Relaxed point defects in Al2SiO5 (P-1)

Each is one defect in a periodic cell, named by the atoms that it adds and removes. Nearby atoms may have rearranged, and its site needn't be the most stable one. Unless it was free, the lattice is the bulk crystal's, which may come from another functional.

One interstitial Cu atom (Al24CuO60Si12, charge +3), loosely relaxed in r2SCAN:
97
Lattice="-1.092 7.8529 -5.4575 8.2001 0.309 -5.4593 -3.8862 -7.2416 -5.4603" pbc="T T T"
O 2.428 -0.321 -14.537
O 0.454 1.18 -13.431
O 4.189 -2.066 -12.881
O 2.949 1.878 -12.716
Si 4.443 1.182 -12.5
O 2.955 -4.507 -11.904
Si 1.004 -1.854 -11.943
O 0.765 2.996 -11.946
Si 5.96 5.715 -11.896
Al 1.376 1.221 -11.806
O 1.848 -0.485 -11.608
O -2.749 0.145 -11.262
Al 4.945 -1.656 -11.197
O 4.368 0.14 -11.25
O 2.95 4.087 -11.065
Cu 1.06 4.381 -10.914
Al 1.476 -4.69 -10.685
O 1.119 -2.855 -10.669
O -0.076 1.049 -10.569
Al -0.862 2.682 -10.613
O 6.046 4.713 -10.631
O 4.617 -5.869 -10.214
O 2.448 1.674 -10.199
Al -4.18 -0.067 -10.004
Al 2.947 -0.085 -10.008
O 3.503 -1.846 -9.922
Si 3.298 3.004 -9.791
O -0.123 -4.953 -9.617
O -1.195 -1.219 -9.558
O 5.947 -1.231 -9.602
O -2.302 2.605 -9.561
O 4.852 2.615 -9.583
O 3.781 6.362 -9.563
Si -0.139 0.008 -9.3
Si 4.849 7.606 -9.294
O 1.348 -0.653 -9.088
O 2.253 -4.282 -8.967
Al 1.887 -2.421 -9.008
O 0.063 3.33 -8.973
Al 6.846 5.135 -8.93
Al -0.355 5.175 -8.711
O -2.222 -3.705 -8.566
O 4.935 -3.684 -8.614
O 2.704 3.852 -8.543
Al -2.539 -1.771 -8.415
Al 4.62 -1.749 -8.442
O 3.831 0.045 -8.364
O -3.283 0.067 -8.363
Al 2.5 5.793 -8.345
Al 0.71 -4.882 -8.026
O 6.496 0.842 -8.006
O -0.622 0.866 -8.006
Al 5.75 2.681 -7.953
Al -1.414 2.656 -7.926
O 0.504 -2.942 -7.831
O -1.732 4.592 -7.75
O 5.432 4.615 -7.804
Al 3.556 -4.268 -7.652
Al -3.636 -4.225 -7.439
O 3.142 -2.418 -7.4
Al 1.324 3.331 -7.361
O 0.955 5.192 -7.407
O 1.862 1.564 -7.282
Si -1.637 -6.694 -7.076
Si 3.349 0.905 -7.071
O -0.568 -5.451 -6.805
O -1.64 -1.707 -6.785
O 5.505 -1.695 -6.805
O -2.737 2.138 -6.765
O 4.405 2.132 -6.813
O 3.331 5.863 -6.753
Si -0.086 -2.094 -6.581
Al 0.263 0.995 -6.362
Al 7.39 0.977 -6.365
O -0.294 2.756 -6.448
O 0.762 -0.763 -6.172
O -1.408 6.778 -6.156
O 3.287 -0.132 -5.801
O -2.837 -3.804 -5.735
Al 4.065 -1.768 -5.75
O 2.089 3.765 -5.701
Al 1.735 5.601 -5.685
O 0.263 -3.18 -5.308
Al -1.736 2.564 -5.17
O -1.157 0.768 -5.119
O 5.958 0.765 -5.109
O 1.36 1.395 -4.762
Al 1.834 -0.311 -4.564
Si -2.757 -4.805 -4.469
O 0.256 5.417 -4.466
O 2.462 -2.08 -4.438
Si 2.205 2.764 -4.427
Si -1.234 -0.274 -3.869
O 0.261 -0.972 -3.655
O -0.979 2.975 -3.488
O 2.755 -0.27 -2.938
O 0.783 1.232 -1.832

One interstitial Cu atom (Al24CuO60Si12, charge -1), loosely relaxed in r2SCAN:
97
Lattice="-1.092 7.8529 -5.4575 8.2001 0.309 -5.4593 -3.8862 -7.2416 -5.4603" pbc="T T T"
O 2.384 -0.351 -14.572
O 0.403 1.148 -13.486
O 2.897 1.897 -13.19
O 4.178 -2.107 -12.884
Si 4.287 1.224 -12.418
O -0.582 -1.323 -12.189
Al 1.461 1.294 -11.978
O 2.94 -4.498 -11.908
Si 0.975 -1.815 -11.947
O 0.789 3.007 -11.921
Si 5.939 5.719 -11.937
O 1.84 -0.448 -11.648
O 4.555 -0.047 -11.345
Al 5.01 -1.732 -11.182
O -2.766 0.161 -11.244
O 3.123 4.066 -11.132
O 3.165 1.61 -11.044
Al 1.483 -4.666 -10.651
O 1.105 -2.825 -10.676
Al -0.698 2.862 -10.662
O 6.071 4.72 -10.661
O -0.086 1.064 -10.525
O 4.639 -5.863 -10.275
Al 3.084 -0.016 -10.111
Al -4.208 -0.045 -9.96
O 3.5 -1.825 -9.927
Si 3.2 2.978 -9.824
O -0.115 -4.932 -9.582
O -1.256 -1.234 -9.557
O 5.956 -1.248 -9.552
O -2.274 2.602 -9.57
O 3.74 6.368 -9.591
O 4.85 2.655 -9.53
Si -0.201 -0.033 -9.296
Si 4.801 7.583 -9.337
Cu 1.516 1.762 -9.233
O 1.292 -0.679 -9.092
O 2.243 -4.244 -8.973
Al 1.904 -2.41 -8.969
Al 6.829 5.124 -8.953
O 0.054 3.293 -8.913
Al -0.285 5.145 -8.93
O -2.24 -3.709 -8.555
O 4.909 -3.664 -8.599
O 2.814 4.023 -8.467
Al 4.604 -1.764 -8.408
Al -2.583 -1.716 -8.369
O 3.854 0.039 -8.365
Al 2.445 5.817 -8.387
O -3.342 0.073 -8.325
Al 0.776 -4.866 -7.97
O -0.624 0.837 -7.981
O 6.494 0.845 -7.985
Al 5.711 2.703 -7.952
Al -1.437 2.678 -7.918
O 0.507 -2.941 -7.791
O -1.694 4.625 -7.788
O 5.441 4.641 -7.782
Al -3.649 -4.233 -7.444
Al 3.518 -4.206 -7.44
O 3.115 -2.374 -7.431
O 0.921 5.212 -7.382
Al 1.386 3.408 -7.348
Si 3.362 0.876 -7.058
O 1.848 1.558 -7.116
Si -1.62 -6.66 -7.048
O -0.556 -5.427 -6.787
O -1.62 -1.757 -6.8
O 5.472 -1.7 -6.78
O -2.759 2.128 -6.773
O 4.399 2.121 -6.778
Si -0.067 -2.154 -6.491
Al 7.396 0.985 -6.358
O -0.315 2.741 -6.423
Al 0.229 0.991 -6.292
O -1.43 6.786 -6.155
O 0.73 -0.76 -6.141
O 3.288 -0.179 -5.809
O -2.855 -3.84 -5.717
Al 3.877 -1.987 -5.707
O 2.082 3.776 -5.658
Al 1.689 5.618 -5.697
O 0.064 -3.153 -5.206
Al -1.833 2.557 -5.168
O -1.179 0.77 -5.08
O 5.965 0.788 -5.114
O 1.371 1.372 -4.691
Al 1.863 -0.37 -4.551
O 0.233 5.431 -4.451
Si -2.744 -4.815 -4.417
O 2.401 -2.119 -4.442
Si 2.208 2.751 -4.393
Si -1.232 -0.288 -3.839
O 0.261 -0.946 -3.627
O -0.993 2.975 -3.486
O 2.751 -0.238 -2.899
O 0.786 1.243 -1.839

One interstitial Cu atom (Al24CuO60Si12, charge -3), loosely relaxed in r2SCAN:
97
Lattice="-1.092 7.8529 -5.4575 8.2001 0.309 -5.4593 -3.8862 -7.2416 -5.4603" pbc="T T T"
O 2.436 -0.335 -14.653
O 0.441 1.18 -13.504
O 4.198 -2.069 -12.868
O 2.966 1.913 -12.725
Si 4.418 1.196 -12.479
O 1.946 -0.402 -12.169
Si 5.996 5.715 -11.95
O 2.972 -4.546 -11.915
Si 1.038 -1.74 -11.857
O 0.826 3.007 -11.917
Al 1.372 1.237 -11.794
Al 5.005 -1.632 -11.189
O 4.388 0.145 -11.231
O -2.757 0.154 -11.239
O 3.164 4.063 -11.133
O 1.108 -3.096 -10.854
Al -0.623 2.879 -10.657
O 6.083 4.731 -10.659
O -0.015 1.101 -10.466
O 4.651 -5.868 -10.206
O 1.155 -0.986 -10.163
O 2.527 1.656 -10.197
Al -4.173 -0.074 -10.005
O 3.53 -1.852 -9.923
Si 3.299 3.064 -9.858
Al 3.005 -0.069 -9.773
O -2.256 2.669 -9.593
O 4.864 2.653 -9.58
O -1.276 -1.163 -9.548
O 3.788 6.318 -9.547
Si 4.838 7.557 -9.307
Al 1.746 -2.551 -9.219
Si -0.011 -0.095 -9.174
O 2.292 -4.313 -8.992
Al -0.284 5.155 -9.046
O 0.101 3.347 -8.947
Al 6.815 5.147 -8.896
O 4.903 -3.702 -8.568
O 2.723 3.855 -8.559
O -2.229 -3.708 -8.546
Al -2.532 -1.755 -8.403
Al 4.66 -1.78 -8.413
O 4.305 0.064 -8.427
Al 2.459 5.782 -8.371
O -3.329 0.073 -8.347
Al 0.8 -4.953 -7.989
O 6.614 0.866 -8.007
O -0.655 0.954 -7.968
Al -1.379 2.681 -7.959
O 0.396 -3.189 -7.938
Al 5.711 2.697 -7.938
Cu 1.624 -0.718 -7.763
O -1.667 4.625 -7.812
O 5.43 4.614 -7.779
Al -3.64 -4.219 -7.42
Al 3.469 -4.206 -7.418
O 3.163 -2.363 -7.365
Al 1.316 3.409 -7.357
O 0.97 5.21 -7.388
Si 3.269 0.741 -7.234
O 1.858 1.748 -7.066
Si -1.579 -6.665 -7.028
O 4.39 2.009 -6.878
O -0.505 -5.471 -6.765
Si 0.012 -2.05 -6.75
O -1.637 -1.694 -6.811
O 5.525 -1.726 -6.768
O -2.73 2.14 -6.774
O 3.32 5.87 -6.762
Al 7.439 0.968 -6.377
O -0.329 2.821 -6.394
Al 0.252 1.076 -6.299
O -1.366 6.779 -6.189
O 0.715 -0.645 -5.911
O 3.35 -0.155 -5.769
O -2.876 -3.802 -5.705
Al 3.926 -1.936 -5.693
Al 1.774 5.635 -5.677
O 2.095 3.816 -5.627
O 0.158 -3.086 -5.363
Al 5.294 2.398 -5.286
Al -1.771 2.589 -5.167
O 5.994 0.708 -5.137
O -1.191 0.803 -5.079
O 1.353 1.409 -4.637
Al 1.906 -0.322 -4.514
Si -2.732 -4.79 -4.423
O 2.46 -2.104 -4.432
Si 2.234 2.76 -4.399
O 0.246 5.419 -4.446
O -2.171 -1.591 -4.157
O 3.769 2.198 -4.16
Si -1.187 -0.293 -3.86
O 0.292 -0.947 -3.553
O -0.986 2.997 -3.476
O 2.788 -0.238 -2.881
O 0.84 1.264 -1.786

One interstitial Cu atom (Al24CuO60Si12, charge -2, atomic moments summing to 0.7 μB), loosely relaxed in r2SCAN:
97
Lattice="-1.092 7.8529 -5.4575 8.2001 0.309 -5.4593 -3.8862 -7.2416 -5.4603" pbc="T T T"
O 2.393 -0.35 -14.573
O 0.404 1.15 -13.471
O 2.879 1.887 -13.166
O 4.202 -2.097 -12.896
Si 4.268 1.232 -12.397
O 5.435 2.448 -12.224
O 2.947 -4.501 -11.911
Si 0.979 -1.832 -11.948
Al 1.379 1.283 -11.857
O 0.782 3.02 -11.912
Si 5.942 5.718 -11.941
O 1.835 -0.467 -11.645
O 4.53 -0.05 -11.338
O -2.807 0.166 -11.266
Al 4.999 -1.725 -11.185
O 3.136 4.077 -11.122
O 3.198 1.633 -11.021
Al 1.48 -4.687 -10.659
O 1.109 -2.868 -10.702
O -0.311 1.019 -10.734
Al -0.719 2.845 -10.674
O 6.088 4.729 -10.66
O 4.63 -5.858 -10.274
Al 3.006 -0.025 -10.088
Al -4.2 -0.035 -9.956
O 3.503 -1.845 -9.93
Si 3.22 2.987 -9.812
O -0.112 -4.949 -9.595
O -1.22 -1.145 -9.557
O -2.284 2.615 -9.568
O 3.744 6.381 -9.59
O 5.953 -1.252 -9.55
O 4.878 2.676 -9.527
Si -0.072 0.091 -9.33
Si 4.812 7.591 -9.319
Cu 1.545 1.742 -9.216
O 1.283 -0.836 -9.055
O 2.243 -4.276 -8.977
Al 1.906 -2.471 -8.969
Al 6.861 5.133 -8.952
O 0.059 3.282 -8.917
Al -0.283 5.134 -8.931
O -2.223 -3.699 -8.563
O 4.9 -3.673 -8.591
O 2.832 4.048 -8.457
Al 4.591 -1.774 -8.412
Al -2.533 -1.656 -8.375
O 3.852 0.025 -8.365
Al 2.445 5.831 -8.385
O -3.357 0.093 -8.315
Al 0.773 -4.884 -7.969
O -0.692 0.832 -7.951
O 6.495 0.845 -7.989
Al 5.729 2.71 -7.953
Al -1.43 2.643 -7.919
O 0.502 -2.992 -7.773
O -1.689 4.62 -7.788
O 5.464 4.642 -7.788
Al -3.627 -4.22 -7.454
Al 3.515 -4.23 -7.41
O 3.116 -2.397 -7.424
O 0.928 5.218 -7.38
Al 1.399 3.424 -7.345
Si -1.624 -6.647 -7.056
Si 3.36 0.876 -7.071
O 1.855 1.576 -7.102
O -0.603 -5.378 -6.826
O -1.612 -1.756 -6.786
O 5.473 -1.704 -6.785
O 4.409 2.11 -6.791
O 3.315 5.907 -6.74
Si -0.059 -2.165 -6.496
Al 7.402 0.987 -6.363
O -0.313 2.747 -6.412
Al 0.213 0.984 -6.319
O -1.438 6.788 -6.16
O 0.733 -0.764 -6.141
O 3.285 -0.178 -5.818
O -2.86 -3.836 -5.714
Al 3.882 -1.983 -5.708
O 2.092 3.79 -5.654
Al 1.737 5.657 -5.669
O 0.064 -3.154 -5.198
Al -1.821 2.564 -5.173
O -1.178 0.768 -5.078
O 5.97 0.781 -5.112
O 1.37 1.374 -4.69
Al 1.857 -0.368 -4.558
Si -2.751 -4.812 -4.413
O 2.405 -2.114 -4.444
Si 2.214 2.753 -4.398
O 0.258 5.449 -4.444
Si -1.235 -0.292 -3.842
O 0.26 -0.95 -3.628
O -0.972 2.98 -3.488
O 2.751 -0.231 -2.904
O 0.776 1.25 -1.849

One interstitial Cu atom (Al24CuO60Si12, atomic moments summing to 0.7 μB), loosely relaxed in r2SCAN:
97
Lattice="-1.092 7.8529 -5.4575 8.2001 0.309 -5.4593 -3.8862 -7.2416 -5.4603" pbc="T T T"
O 2.411 -0.341 -14.571
O 0.437 1.149 -13.491
O 4.189 -2.077 -12.894
O 2.966 1.858 -12.906
Si 4.427 1.183 -12.547
O -0.58 -1.322 -12.196
Si 0.965 -1.857 -11.965
O 2.95 -4.498 -11.913
Al 1.382 1.244 -11.921
O 0.783 3.01 -11.925
Si 5.942 5.718 -11.948
O 1.832 -0.504 -11.68
O 4.434 0.08 -11.338
O -2.759 0.165 -11.258
Al 5.003 -1.677 -11.204
O 3.132 4.033 -11.106
Al 1.491 -4.682 -10.657
O 1.107 -2.85 -10.679
Al -0.725 2.882 -10.691
O 6.074 4.718 -10.672
O -0.076 1.071 -10.562
O 2.639 1.544 -10.584
O 4.622 -5.869 -10.235
Al 2.994 -0.14 -10.123
O 3.516 -1.867 -9.95
Al -4.2 -0.067 -10.02
Si 3.243 3.049 -9.753
O -0.104 -4.945 -9.583
O -1.215 -1.231 -9.573
O 5.93 -1.215 -9.585
O -2.284 2.603 -9.588
O 4.856 2.62 -9.569
O 3.755 6.362 -9.594
Si -0.167 -0.016 -9.328
Si 4.817 7.576 -9.345
O 1.339 -0.664 -9.14
O 2.258 -4.268 -8.964
Al 1.9 -2.437 -8.965
Cu 1.451 1.911 -9.038
O 0.017 3.324 -8.979
Al 6.835 5.127 -8.955
Al -0.288 5.159 -8.956
O 4.901 -3.7 -8.578
O -2.23 -3.707 -8.548
Al -2.544 -1.771 -8.414
Al 4.604 -1.784 -8.417
O 3.812 0.031 -8.396
O -3.272 0.055 -8.403
O 2.853 4.071 -8.443
Al 2.439 5.858 -8.389
Al 0.784 -4.874 -7.975
O 6.494 0.847 -7.997
O -0.59 0.851 -8.008
Al -1.419 2.709 -7.951
Al 5.727 2.683 -7.964
O 0.495 -2.927 -7.811
O -1.694 4.631 -7.803
O 5.44 4.609 -7.804
Al -3.65 -4.223 -7.427
Al 3.513 -4.227 -7.396
O 3.12 -2.392 -7.426
O 0.925 5.213 -7.386
Al 1.398 3.436 -7.282
Si -1.621 -6.653 -7.06
Si 3.387 0.856 -7.059
O 1.873 1.537 -7.093
O -0.558 -5.422 -6.807
O -1.635 -1.706 -6.811
O 5.472 -1.709 -6.79
O -2.722 2.114 -6.795
O 4.418 2.105 -6.791
Si -0.077 -2.136 -6.509
Al 7.395 0.986 -6.363
O -0.291 2.754 -6.447
Al 0.24 0.991 -6.303
O 0.737 -0.754 -6.159
O -1.425 6.785 -6.165
O 3.307 -0.192 -5.808
O -2.86 -3.814 -5.715
Al 3.886 -1.99 -5.708
Al 1.716 5.634 -5.703
O 2.108 3.785 -5.64
O 0.038 -3.132 -5.23
Al -1.796 2.567 -5.177
O -1.178 0.777 -5.102
O 5.972 0.777 -5.124
O 1.372 1.377 -4.693
Al 1.866 -0.367 -4.569
O 0.252 5.416 -4.476
Si -2.752 -4.807 -4.427
O 2.407 -2.118 -4.448
Si 2.223 2.744 -4.385
Si -1.231 -0.277 -3.855
O 0.258 -0.938 -3.642
O -0.982 2.978 -3.494
O 2.753 -0.229 -2.912
O 0.784 1.25 -1.824

One interstitial Cu atom (Al24CuO60Si12, charge +2, atomic moments summing to 1 μB), loosely relaxed in r2SCAN:
97
Lattice="-1.092 7.8529 -5.4575 8.2001 0.309 -5.4593 -3.8862 -7.2416 -5.4603" pbc="T T T"
O 2.431 -0.329 -14.546
O 0.448 1.151 -13.452
O 4.189 -2.068 -12.883
O 2.951 1.861 -12.735
Si 4.442 1.179 -12.508
O 0.758 2.965 -11.96
O 2.952 -4.502 -11.9
Si 0.996 -1.852 -11.943
Si 5.963 5.716 -11.911
Al 1.359 1.231 -11.823
O 1.835 -0.479 -11.61
O -2.754 0.144 -11.26
O 4.366 0.138 -11.257
Al 4.948 -1.652 -11.196
O 3.056 4.076 -11.121
Cu 1.058 4.379 -10.911
Al 1.482 -4.685 -10.671
O 1.118 -2.848 -10.663
O -0.087 1.051 -10.562
Al -0.851 2.716 -10.618
O 6.056 4.713 -10.643
O 4.617 -5.871 -10.214
O 2.458 1.681 -10.214
Al -4.181 -0.071 -10.008
Al 2.941 -0.076 -10.014
O 3.502 -1.837 -9.925
Si 3.316 3.025 -9.839
O -0.114 -4.945 -9.603
O -1.195 -1.222 -9.566
O 5.941 -1.218 -9.597
O -2.304 2.589 -9.556
O 4.863 2.61 -9.579
O 3.788 6.348 -9.575
Si -0.142 0.008 -9.3
Si 4.845 7.591 -9.305
O 1.346 -0.652 -9.088
O 2.261 -4.276 -8.958
Al 1.885 -2.422 -8.981
O 0.064 3.312 -8.961
Al 6.846 5.133 -8.936
Al -0.355 5.17 -8.776
O -2.225 -3.706 -8.57
O 4.929 -3.686 -8.606
O 2.707 3.852 -8.576
Al -2.535 -1.771 -8.417
Al 4.616 -1.747 -8.44
O -3.282 0.061 -8.369
O 3.831 0.055 -8.371
Al 2.478 5.809 -8.367
Al 0.732 -4.899 -8.004
O 6.493 0.849 -8
O -0.621 0.856 -7.999
Al 5.746 2.681 -7.952
Al -1.407 2.656 -7.929
O 0.502 -2.943 -7.794
O -1.722 4.595 -7.762
O 5.435 4.616 -7.799
Al 3.561 -4.26 -7.592
Al -3.637 -4.223 -7.434
O 3.144 -2.401 -7.409
Al 1.325 3.332 -7.389
O 0.948 5.187 -7.413
O 1.864 1.563 -7.282
Si -1.635 -6.681 -7.065
Si 3.352 0.903 -7.07
O -0.577 -5.438 -6.794
O -1.653 -1.7 -6.79
O 5.512 -1.679 -6.812
O -2.731 2.128 -6.771
O 4.405 2.134 -6.804
O 3.324 5.855 -6.767
Si -0.106 -2.115 -6.531
Al 0.269 0.987 -6.356
Al 7.39 0.981 -6.361
O -0.292 2.748 -6.445
O 0.751 -0.771 -6.156
O -1.408 6.781 -6.156
Al 4.057 -1.806 -5.751
O 3.297 -0.139 -5.807
O -2.847 -3.804 -5.726
O 2.091 3.759 -5.707
Al 1.728 5.595 -5.7
O 0.153 -3.166 -5.249
Al -1.738 2.562 -5.174
O -1.156 0.772 -5.112
O 5.963 0.767 -5.11
O 1.374 1.389 -4.76
Si -2.756 -4.806 -4.457
Al 1.851 -0.321 -4.548
O 0.258 5.412 -4.47
O 2.456 -2.054 -4.414
Si 2.213 2.762 -4.427
Si -1.232 -0.269 -3.862
O 0.259 -0.952 -3.635
O -0.979 2.978 -3.486
O 2.761 -0.24 -2.918
O 0.779 1.239 -1.824

One interstitial Cu atom (Al56CuO140Si28, charge +1), loosely relaxed in r2SCAN:
225
Lattice="-2.8122 -6.9348 -10.9193 -0.018 8.1597 -10.9165 10.366 -7.2372 -5.4608" pbc="T T T"
Al 3.967 -3.97 -24.284
Al 6.715 -3.293 -23.762
O 7.256 -5.058 -23.653
O 5.092 -3.885 -22.798
Al 5.66 -5.644 -22.718
O 6.137 -7.386 -22.538
O 7.48 -2.871 -22.081
Al -0.024 -1.038 -22.101
O 3.251 -2.225 -21.557
O 4.234 -5.858 -21.471
Al 3.633 -4.072 -21.535
O 6.785 -5.252 -21.133
O 7.826 -8.755 -20.857
Al 7.261 -6.999 -20.946
O 5.651 -1.214 -20.852
Al -2.031 0.542 -20.94
Si 7.614 -3.875 -20.797
O 2.046 -4.327 -20.488
O 0.952 -0.588 -20.503
Si 4.177 -6.91 -20.225
Si 2.005 0.647 -20.23
O 5.666 -7.581 -20.013
O 3.491 -0.028 -20.016
Al 6.213 -9.347 -19.885
O 4.408 -3.649 -19.853
Al 4.034 -1.803 -19.859
O -0.08 -3.089 -19.494
O 7.043 -3.089 -19.493
O 8.155 -6.866 -19.302
Al -0.368 -1.15 -19.336
Al 6.755 -1.153 -19.337
O -1.145 0.682 -19.299
O 3.7 -6.089 -18.908
Al 2.922 -4.256 -18.867
O 1.529 1.467 -18.913
O 2.636 -2.315 -18.713
O 7.477 -9.317 -18.351
O -1.854 -1.755 -18.353
Al 5.642 -3.6 -18.336
O 5.271 -1.752 -18.344
O 6.186 -5.374 -18.195
Si 7.677 -6.035 -17.993
Si -1.62 1.502 -17.981
O 1.603 -4.816 -17.702
O 8.727 -4.802 -17.716
O 0.509 -1.079 -17.715
O 7.632 -1.076 -17.712
O -0.567 2.741 -17.713
O 6.234 -11.799 -17.487
Si 4.223 -9.079 -17.402
O 4.031 -4.197 -17.359
Si 2.065 -1.529 -17.408
Si 9.187 -1.534 -17.414
Al 4.591 -5.953 -17.274
Al 2.411 1.59 -17.27
O 5.067 -7.71 -17.059
O 2.897 -0.151 -17.077
O 10.023 -0.156 -17.082
Al 8.309 -8.818 -16.682
O 7.627 -7.081 -16.738
Al -1.081 -1.337 -16.661
O -1.679 0.451 -16.735
O 5.444 0.458 -16.73
O -0.703 -3.182 -16.644
O 6.412 -3.177 -16.627
Al 6.042 -1.338 -16.646
O 4.314 -10.089 -16.102
Al 2.576 -4.368 -16.106
O 2.199 -2.528 -16.127
O 9.321 -2.525 -16.129
Al 0.396 3.177 -16.103
Cu 6.563 -10.771 -15.975
O 3.165 -6.163 -16.023
O 0.985 1.39 -16.026
O 8.115 1.412 -16.021
O 5.709 -5.55 -15.675
O 3.516 1.978 -15.671
Al 6.187 -7.273 -15.482
Al 4.009 0.237 -15.477
O 6.798 -8.989 -15.373
Si -0.558 -4.188 -15.375
O 4.582 -1.513 -15.391
Si 6.545 -4.172 -15.344
Si 4.312 3.361 -15.327
O -0.113 -0.896 -15.059
O 2.048 -8.452 -15.037
O 0.991 -4.635 -15.05
O 8.102 -4.626 -15.047
O 7.007 -0.886 -15.045
O -1.193 2.921 -15.043
O 5.871 2.897 -14.994
Si 3.086 -7.202 -14.773
Si 0.936 0.341 -14.777
Si 8.06 0.344 -14.769
O 2.419 -0.336 -14.558
O 9.545 -0.323 -14.565
O 4.58 -7.877 -14.542
O 5.446 -11.488 -14.352
O 3.344 -3.955 -14.408
Al 2.97 -2.11 -14.419
O 1.169 3.593 -14.405
Al 5.019 -9.621 -14.283
O 8.139 -10.942 -14.057
O -1.117 -3.39 -14.068
O 5.977 -3.391 -14.035
O 3.785 4.154 -14.018
Al 7.873 -8.956 -13.854
Al 5.683 -1.451 -13.875
Al -1.424 -1.448 -13.899
O -0.039 -7.182 -13.843
O 7.08 -7.162 -13.836
O 4.907 0.376 -13.834
O 2.619 -6.385 -13.455
O 0.459 1.159 -13.458
O 7.58 1.168 -13.452
Al 1.858 -4.558 -13.42
Al 8.981 -4.554 -13.425
Al -0.313 2.984 -13.419
O 1.574 -2.623 -13.264
O 8.689 -2.612 -13.264
O -0.61 4.924 -13.262
O 3.668 -10.183 -13.213
Al -2.496 -3.927 -12.982
O 6.358 -9.601 -12.895
Al 4.574 -3.905 -12.884
O 4.2 -2.062 -12.889
Al 2.389 3.641 -12.863
O 2.019 5.486 -12.882
O -1.993 -5.692 -12.763
O 5.115 -5.68 -12.735
O 2.944 1.867 -12.732
Si -0.507 -6.364 -12.525
Si 6.602 -6.344 -12.515
Si 4.423 1.185 -12.512
O 7.655 -5.109 -12.257
O -0.53 -1.369 -12.277
O 6.561 -1.384 -12.253
O 1.575 -8.926 -12.237
O 8.729 -8.938 -12.247
O 0.535 -5.121 -12.25
O 5.473 2.422 -12.219
Si 1.025 -1.832 -11.955
Si 8.119 -1.829 -11.955
Si 3.116 -9.377 -11.905
O 2.961 -4.498 -11.904
O 0.786 3.048 -11.903
Al 3.518 -6.256 -11.815
Al 1.353 1.29 -11.813
O 3.979 -8.011 -11.621
O 1.84 -0.452 -11.617
O -0.588 -7.406 -11.274
O 6.538 -7.404 -11.275
O 4.378 0.137 -11.265
Al 7.133 -9.188 -11.179
O -1.694 -3.489 -11.187
O 5.335 -3.49 -11.169
Al 4.972 -1.648 -11.188
O 3.168 4.059 -11.16
Al 8.625 -4.668 -10.672
O 1.133 -2.833 -10.672
O 8.251 -2.828 -10.674
O 2.094 -6.465 -10.564
O 9.213 -6.465 -10.579
Al 1.517 -4.674 -10.648
O -0.074 1.082 -10.566
Al -0.673 2.872 -10.649
O -2.465 -5.864 -10.238
O 4.637 -5.87 -10.218
O 2.474 1.679 -10.214
Al 5.103 -7.619 -10.028
Al 2.955 -0.064 -10.018
Si -1.597 -4.507 -9.887
Si 5.462 -4.489 -9.89
O 3.512 -1.826 -9.928
Si 3.301 3.057 -9.878
O 1.337 5.725 -9.929
O 8.096 -8.76 -9.594
O -0.063 -4.95 -9.576
O 7.027 -4.931 -9.602
O -1.169 -1.194 -9.585
O 5.94 -1.213 -9.58
Si 9.151 -7.523 -9.339
Si -0.113 0.045 -9.31
O 1.363 -0.638 -9.096
O 9.401 -4.256 -8.983
Al 1.899 -2.412 -8.955
O 0.097 3.288 -8.952
Al -0.277 5.133 -8.955
O 2.274 -4.256 -8.944
O 4.907 -3.709 -8.573
O 5.998 -7.485 -8.389
Al 4.61 -1.763 -8.417
O 3.845 0.06 -8.375
O 8.665 -6.708 -8.023
Al 0.794 -4.87 -7.95
Al 7.899 -4.878 -8.006
O -0.612 0.853 -7.998
O 0.489 -2.927 -7.805
O 7.635 -2.94 -7.774
Al 3.497 -4.215 -7.421
O 3.128 -2.374 -7.425
Al 1.334 3.333 -7.429
O 4.027 -5.991 -7.279
O 1.88 1.557 -7.278
Si 5.498 -6.679 -7.081
Si 3.365 0.882 -7.06
O 6.564 -5.434 -6.81
O 5.486 -1.702 -6.79
Si -0.07 -2.142 -6.492
O -0.281 2.743 -6.452
Al 9.581 -6.599 -6.399
O 1.882 -4.805 -6.441
Al 0.285 0.987 -6.358
O 0.754 -0.762 -6.164
O 3.303 -0.168 -5.81
O 4.258 -3.804 -5.696
Al 3.89 -1.954 -5.727
Al 7.329 -5.07 -5.174
O 0.052 -3.14 -5.212
O 1.405 1.375 -4.761
Al 1.872 -0.374 -4.565
O 2.431 -2.133 -4.472
O 0.271 -0.949 -3.649
Al 0.812 -2.723 -3.496
Al 3.523 -2.066 -2.951
